Relaxed crystal structures

Sb2TeSe5 (Cmcm), relaxed in r2SCAN+D4:
{"group": "Cmcm", "cell": {"a": 5.688, "b": 13.702, "c": 13.226}, "sites": [["Sb", "8f", 0, 0.1737, 0.0571], ["Te", "4c", 0, 0.8217, 0.25], ["Se", "4c", 0, 0.2832, 0.25], ["Se", "8f", 0, 0.0514, 0.6118], ["Se", "8f", 0, 0.3311, 0.5564]]}

As2TeSe5 (Cmcm), relaxed in r2SCAN+D4:
{"group": "Cmcm", "cell": {"a": 5.366, "b": 12.529, "c": 13.634}, "sites": [["As", "8f", 0, 0.1617, 0.0236], ["Te", "4c", 0, 0.7878, 0.25], ["Se", "4c", 0, 0.2386, 0.25], ["Se", "8f", 0, 0.0535, 0.6254], ["Se", "8f", 0, 0.3368, 0.5519]]}

Bi2TeS5 (Cmcm), relaxed in r2SCAN+D4:
{"group": "Cmcm", "cell": {"a": 5.501, "b": 14.027, "c": 12.706}, "sites": [["Bi", "8f", 0, 0.1676, 0.0675], ["Te", "4c", 0, 0.8347, 0.25], ["S", "4c", 0, 0.2894, 0.25], ["S", "8f", 0, 0.0526, 0.6134], ["S", "8f", 0, 0.3133, 0.5572]]}

Bi2TeSe5 (Cmcm), relaxed in r2SCAN+D4:
{"group": "Cmcm", "cell": {"a": 5.793, "b": 14.096, "c": 13.274}, "sites": [["Bi", "8f", 0, 0.1758, 0.0661], ["Te", "4c", 0, 0.8335, 0.25], ["Se", "4c", 0, 0.2943, 0.25], ["Se", "8f", 0, 0.0482, 0.6102], ["Se", "8f", 0, 0.328, 0.5605]]}

Bi2TeSe5 (P21/m), relaxed in r2SCAN+D4:
{"group": "P2_1/m", "cell": {"a": 5.728, "b": 13.297, "c": 6.843, "beta": 88.69}, "sites": [["Bi", "4f", 0.2034, 0.0622, 0.2811], ["Te", "2e", 0.8078, 0.25, 0.6706], ["Se", "2e", 0.2312, 0.25, 0.5569], ["Se", "4f", 0.2048, 0.6179, 0.0557], ["Se", "4f", 0.2608, 0.5514, 0.6077]]}
